Relaxed structures from a DFT study of TiBr4 adsorbed on Si-terminated C54-TiSi2(111) precovered with 8.8 Br per nm²

They can include metastable forms and reference structures, such as a clean host or a free molecule. Learned potentials proposed many of the starting structures, and made any amorphous part.

A slab (Br16Si48Ti25), relaxed in rev-vdW-DF2 with the first 30 atoms held:
89
Lattice="11.8869 0 0 -3.2621 11.4608 0 0 0 27.5" pbc="T T F"
Si 0.07 2.651 6
Si 6.014 2.651 6
Si 2.945 6.471 6
Si 8.889 6.471 6
Si -0.123 10.292 6
Si 5.82 10.292 6
Si 3.042 1.896 6.934
Si 8.986 1.896 6.934
Si -0.026 5.716 6.934
Si 5.917 5.716 6.934
Si 2.849 9.536 6.934
Si 8.792 9.536 6.934
Ti 5.072 0.384 7.256
Ti 11.016 0.384 7.256
Ti 2.004 4.204 7.256
Ti 7.947 4.204 7.256
Ti -1.065 8.024 7.256
Ti 4.879 8.024 7.256
Ti -0.968 3.448 8.19
Ti 4.975 3.448 8.19
Ti 1.907 7.269 8.19
Ti 7.85 7.269 8.19
Ti -1.162 11.089 8.19
Ti 4.782 11.089 8.19
Si 1.062 1.936 8.512
Si 7.005 1.936 8.512
Si 3.937 5.757 8.512
Si 9.88 5.757 8.512
Si 0.868 9.577 8.512
Si 6.812 9.577 8.512
Si 3.977 1.236 9.439
Si 9.929 1.217 9.425
Si 0.931 5.038 9.404
Si 6.852 5.012 9.421
Si -2.138 8.803 9.423
Si 3.817 8.892 9.426
Si 2.907 3.489 9.719
Si 8.852 3.473 9.709
Si -0.21 7.287 9.673
Si 5.796 7.277 9.712
Si 8.645 11.093 9.659
Si 2.711 11.161 9.712
Si 2.983 6.665 10.46
Si -0.014 2.691 10.561
Si 5.95 2.696 10.646
Si 8.787 6.414 10.744
Si 5.815 10.369 10.701
Si -0.11 10.398 10.785
Ti -1.003 4.964 11.043
Ti 7.749 8.73 10.97
Ti 1.965 1.173 11.065
Ti 7.973 1.166 11.062
Ti 4.852 5.004 11.059
Ti 1.812 8.847 11.15
Ti 10.959 0.333 11.924
Si 1.017 6.579 11.887
Si 3.764 10.244 11.927
Si -2.22 10.281 11.882
Ti 5.061 0.509 11.984
Ti 1.773 4.143 12.009
Ti 7.873 4.125 11.968
Ti -1.274 7.841 11.989
Ti 4.759 7.938 11.982
Si 3.898 2.751 12.079
Si 9.983 2.654 12.217
Si 6.759 6.39 12.165
Si 3.195 6.161 12.909
Si 0.449 2.22 13.099
Si 5.831 3.335 13.234
Si 7.007 9.011 13.325
Si 8.537 7.142 13.516
Br 7.306 0.416 13.647
Br -0.566 5.77 13.637
Si 1.106 9.422 13.55
Br 8.967 3.47 14.318
Br -1.266 9.229 14.293
Br 4.08 0.211 14.434
Br 7.287 11.051 14.456
Br 2.567 4.656 14.627
Br 5.188 8.285 14.595
Br 0.659 2.006 15.402
Br 5.673 3.41 15.525
Br 1.874 8.462 15.472
Br 8.534 6.79 15.807
Br 0.242 5.542 17.642
Br 3.954 6.449 17.876
Br 2.845 2.867 18.409
Ti 2.253 5.095 18.737
Br 2.006 5.516 21.014

A slab (Br16Si48Ti25), relaxed in rev-vdW-DF2 with the first 30 atoms held:
89
Lattice="11.8869 0 0 -3.2621 11.4608 0 0 0 27.5" pbc="T T F"
Si 0.07 2.651 6
Si 6.014 2.651 6
Si 2.945 6.471 6
Si 8.889 6.471 6
Si -0.123 10.292 6
Si 5.82 10.292 6
Si 3.042 1.896 6.934
Si 8.986 1.896 6.934
Si -0.026 5.716 6.934
Si 5.917 5.716 6.934
Si 2.849 9.536 6.934
Si 8.792 9.536 6.934
Ti 5.072 0.384 7.256
Ti 11.016 0.384 7.256
Ti 2.004 4.204 7.256
Ti 7.947 4.204 7.256
Ti -1.065 8.024 7.256
Ti 4.879 8.024 7.256
Ti -0.968 3.448 8.19
Ti 4.975 3.448 8.19
Ti 1.907 7.269 8.19
Ti 7.85 7.269 8.19
Ti -1.162 11.089 8.19
Ti 4.782 11.089 8.19
Si 1.062 1.936 8.512
Si 7.005 1.936 8.512
Si 3.937 5.757 8.512
Si 9.88 5.757 8.512
Si 0.868 9.577 8.512
Si 6.812 9.577 8.512
Si 3.978 1.235 9.438
Si 9.932 1.217 9.422
Si 0.931 5.038 9.404
Si 6.851 5.011 9.422
Si -2.139 8.803 9.423
Si 3.816 8.891 9.425
Si 2.907 3.489 9.723
Si 8.851 3.473 9.709
Si -0.21 7.288 9.673
Si 5.797 7.277 9.716
Si 8.646 11.092 9.657
Si 2.71 11.161 9.711
Si 2.985 6.664 10.462
Si -0.011 2.695 10.563
Si 5.946 2.695 10.647
Si 8.783 6.413 10.747
Si 5.816 10.37 10.698
Si -0.109 10.396 10.79
Ti -1.006 4.966 11.038
Ti 7.748 8.732 10.969
Ti 1.966 1.17 11.059
Ti 7.975 1.167 11.054
Ti 4.851 5.004 11.064
Ti 1.813 8.845 11.149
Ti 10.96 0.337 11.919
Si 1.015 6.576 11.882
Si 3.765 10.244 11.921
Si -2.22 10.281 11.886
Ti 5.063 0.509 11.983
Ti 1.77 4.144 12.014
Ti 7.87 4.12 11.967
Ti -1.276 7.843 11.988
Ti 4.758 7.937 11.987
Si 3.892 2.745 12.086
Si 9.992 2.659 12.215
Si 6.76 6.39 12.174
Si 3.191 6.159 12.915
Si 0.469 2.205 13.101
Si 5.826 3.334 13.236
Si 6.997 9.011 13.328
Si 8.533 7.154 13.526
Br 7.319 0.429 13.624
Br -0.58 5.767 13.627
Si 1.114 9.388 13.554
Br 8.963 3.462 14.315
Br -1.286 9.253 14.282
Br 4.125 0.168 14.448
Br 7.273 11.071 14.434
Br 2.56 4.674 14.649
Br 5.17 8.307 14.603
Br 0.756 1.936 15.391
Br 5.673 3.393 15.529
Br 1.82 8.368 15.476
Br 8.54 6.782 15.812
Br 3.541 11.262 17.346
Br 9.67 2.209 17.864
Br 7.026 9.902 18.023
Ti 8.784 0.159 18.521
Br 8.346 0.183 20.808

A slab (Br16Si48Ti25), relaxed in rev-vdW-DF2 with the first 30 atoms held:
89
Lattice="11.8869 0 0 -3.2621 11.4608 0 0 0 27.5" pbc="T T F"
Si 0.07 2.651 6
Si 6.014 2.651 6
Si 2.945 6.471 6
Si 8.889 6.471 6
Si -0.123 10.292 6
Si 5.82 10.292 6
Si 3.042 1.896 6.934
Si 8.986 1.896 6.934
Si -0.026 5.716 6.934
Si 5.917 5.716 6.934
Si 2.849 9.536 6.934
Si 8.792 9.536 6.934
Ti 5.072 0.384 7.256
Ti 11.016 0.384 7.256
Ti 2.004 4.204 7.256
Ti 7.947 4.204 7.256
Ti -1.065 8.024 7.256
Ti 4.879 8.024 7.256
Ti -0.968 3.448 8.19
Ti 4.975 3.448 8.19
Ti 1.907 7.269 8.19
Ti 7.85 7.269 8.19
Ti -1.162 11.089 8.19
Ti 4.782 11.089 8.19
Si 1.062 1.936 8.512
Si 7.005 1.936 8.512
Si 3.937 5.757 8.512
Si 9.88 5.757 8.512
Si 0.868 9.577 8.512
Si 6.812 9.577 8.512
Si 3.977 1.236 9.439
Si 9.932 1.217 9.423
Si 0.931 5.037 9.404
Si 6.85 5.011 9.422
Si -2.137 8.803 9.423
Si 3.815 8.891 9.425
Si 2.907 3.489 9.723
Si 8.851 3.473 9.71
Si -0.21 7.287 9.673
Si 5.796 7.277 9.712
Si 8.646 11.092 9.657
Si 2.71 11.161 9.711
Si 2.981 6.663 10.46
Si -0.012 2.694 10.563
Si 5.946 2.696 10.648
Si 8.786 6.413 10.744
Si 5.818 10.37 10.699
Si -0.109 10.396 10.789
Ti -1.005 4.965 11.041
Ti 7.751 8.73 10.968
Ti 1.965 1.172 11.063
Ti 7.974 1.167 11.054
Ti 4.85 5.005 11.063
Ti 1.814 8.846 11.155
Ti 10.961 0.337 11.92
Si 1.014 6.578 11.886
Si 3.765 10.244 11.918
Si -2.219 10.282 11.884
Ti 5.062 0.51 11.983
Ti 1.77 4.145 12.016
Ti 7.871 4.122 11.97
Ti -1.275 7.842 11.988
Ti 4.757 7.937 11.98
Si 3.893 2.748 12.087
Si 9.988 2.658 12.217
Si 6.76 6.391 12.164
Si 3.191 6.162 12.914
Si 0.457 2.213 13.106
Si 5.824 3.339 13.237
Si 7.002 9.019 13.317
Si 8.533 7.15 13.515
Br 7.314 0.428 13.622
Br -0.579 5.767 13.63
Si 1.118 9.403 13.563
Br 8.963 3.459 14.32
Br -1.272 9.24 14.29
Br 4.115 0.187 14.449
Br 7.272 11.067 14.437
Br 5.18 8.295 14.583
Br 2.559 4.688 14.656
Br 0.689 1.98 15.408
Br 5.669 3.405 15.531
Br 1.858 8.422 15.49
Br 8.521 6.787 15.801
Br 4.184 11.36 17.303
Br 7.649 9.987 18.055
Br 4.623 7.694 18.248
Ti 5.393 9.866 18.627
Br 5.118 10.413 20.872

A slab (Br16Si48Ti25), relaxed in rev-vdW-DF2 with the first 30 atoms held:
89
Lattice="11.8869 0 0 -3.2621 11.4608 0 0 0 27.5" pbc="T T F"
Si 0.07 2.651 6
Si 6.014 2.651 6
Si 2.945 6.471 6
Si 8.889 6.471 6
Si -0.123 10.292 6
Si 5.82 10.292 6
Si 3.042 1.896 6.934
Si 8.986 1.896 6.934
Si -0.026 5.716 6.934
Si 5.917 5.716 6.934
Si 2.848 9.536 6.934
Si 8.792 9.536 6.934
Ti 5.072 0.384 7.256
Ti 11.016 0.384 7.256
Ti 2.004 4.204 7.256
Ti 7.947 4.204 7.256
Ti -1.065 8.024 7.256
Ti 4.878 8.024 7.256
Ti -0.968 3.448 8.19
Ti 4.975 3.448 8.19
Ti 1.907 7.269 8.19
Ti 7.85 7.269 8.19
Ti -1.162 11.089 8.19
Ti 4.782 11.089 8.19
Si 1.062 1.936 8.512
Si 7.005 1.936 8.512
Si 3.937 5.757 8.512
Si 9.88 5.757 8.512
Si 0.868 9.577 8.512
Si 6.812 9.577 8.512
Si 3.977 1.236 9.439
Si 9.929 1.217 9.425
Si 0.931 5.038 9.404
Si 6.851 5.012 9.421
Si -2.138 8.803 9.423
Si 3.817 8.893 9.426
Si 2.906 3.489 9.719
Si 8.851 3.473 9.709
Si -0.209 7.287 9.674
Si 5.796 7.277 9.712
Si 8.645 11.093 9.659
Si 2.711 11.161 9.712
Si 2.982 6.665 10.46
Si -0.014 2.692 10.56
Si 5.95 2.696 10.646
Si 8.787 6.414 10.745
Si 5.814 10.369 10.7
Si -0.111 10.398 10.785
Ti -1.003 4.964 11.043
Ti 7.749 8.73 10.968
Ti 1.965 1.172 11.065
Ti 7.973 1.166 11.062
Ti 4.852 5.005 11.058
Ti 1.813 8.848 11.15
Ti 10.959 0.332 11.924
Si 1.017 6.58 11.889
Si 3.765 10.245 11.927
Si -2.22 10.28 11.882
Ti 5.061 0.51 11.984
Ti 1.772 4.143 12.008
Ti 7.874 4.126 11.968
Ti -1.274 7.84 11.99
Ti 4.759 7.938 11.982
Si 3.898 2.752 12.079
Si 9.984 2.654 12.217
Si 6.76 6.392 12.165
Si 3.195 6.16 12.909
Si 0.449 2.219 13.098
Si 5.83 3.339 13.233
Si 7.008 9.006 13.324
Si 8.537 7.14 13.519
Br 7.306 0.416 13.647
Br -0.568 5.768 13.637
Si 1.107 9.421 13.551
Br 8.967 3.468 14.318
Br -1.266 9.23 14.292
Br 4.081 0.21 14.434
Br 7.287 11.049 14.454
Br 2.565 4.656 14.627
Br 5.187 8.285 14.594
Br 0.659 2.005 15.4
Br 5.673 3.413 15.524
Br 1.875 8.46 15.472
Br 8.534 6.785 15.81
Br 0.257 5.543 17.652
Br 3.969 6.438 17.877
Br 2.853 2.855 18.393
Ti 2.27 5.083 18.737
Br 2.033 5.489 21.018

A slab (Br12Si48Ti24), relaxed in rev-vdW-DF2 with the first 30 atoms held:
84
Lattice="11.8869 0 0 -3.2621 11.4608 0 0 0 27.5" pbc="T T F"
Si 0.07 2.651 6
Si 6.014 2.651 6
Si 2.945 6.471 6
Si 8.889 6.471 6
Si -0.123 10.292 6
Si 5.82 10.292 6
Si 3.042 1.896 6.934
Si 8.986 1.896 6.934
Si -0.026 5.716 6.934
Si 5.917 5.716 6.934
Si 2.849 9.536 6.934
Si 8.792 9.536 6.934
Ti 5.072 0.384 7.256
Ti 11.016 0.384 7.256
Ti 2.004 4.204 7.256
Ti 7.947 4.204 7.256
Ti -1.065 8.024 7.256
Ti 4.879 8.024 7.256
Ti -0.968 3.448 8.19
Ti 4.975 3.448 8.19
Ti 1.907 7.269 8.19
Ti 7.85 7.269 8.19
Ti -1.162 11.089 8.19
Ti 4.782 11.089 8.19
Si 1.062 1.936 8.512
Si 7.005 1.936 8.512
Si 3.937 5.757 8.512
Si 9.88 5.757 8.512
Si 0.868 9.577 8.512
Si 6.812 9.577 8.512
Si 3.976 1.236 9.437
Si 9.931 1.217 9.424
Si 0.931 5.038 9.404
Si 6.85 5.012 9.421
Si -2.138 8.803 9.423
Si 3.816 8.894 9.425
Si 2.907 3.49 9.723
Si 8.851 3.473 9.709
Si -0.21 7.288 9.671
Si 5.796 7.278 9.713
Si 8.645 11.094 9.658
Si 2.71 11.162 9.712
Si 2.985 6.667 10.46
Si -0.012 2.694 10.563
Si 5.947 2.695 10.645
Si 8.786 6.415 10.743
Si 5.816 10.371 10.7
Si -0.107 10.397 10.788
Ti -1.006 4.965 11.038
Ti 7.75 8.731 10.97
Ti 1.965 1.172 11.063
Ti 7.974 1.168 11.059
Ti 4.852 5.005 11.063
Ti 1.816 8.848 11.154
Ti 10.961 0.335 11.924
Si 1.016 6.58 11.882
Si 3.766 10.247 11.925
Si -2.218 10.282 11.881
Ti 5.062 0.512 11.984
Ti 1.77 4.147 12.015
Ti 7.87 4.124 11.965
Ti -1.275 7.842 11.986
Ti 4.757 7.939 11.982
Si 3.891 2.749 12.083
Si 9.987 2.658 12.216
Si 6.76 6.393 12.164
Si 3.192 6.162 12.912
Si 0.458 2.214 13.104
Si 5.825 3.337 13.23
Si 7.002 9.013 13.321
Si 8.536 7.149 13.515
Br 7.314 0.422 13.641
Br -0.575 5.765 13.624
Si 1.117 9.41 13.559
Br 8.962 3.472 14.314
Br -1.263 9.235 14.285
Br 4.102 0.196 14.44
Br 7.29 11.052 14.454
Br 5.181 8.293 14.593
Br 2.561 4.691 14.654
Br 0.688 1.993 15.405
Br 5.667 3.405 15.521
Br 1.862 8.436 15.49
Br 8.536 6.796 15.801
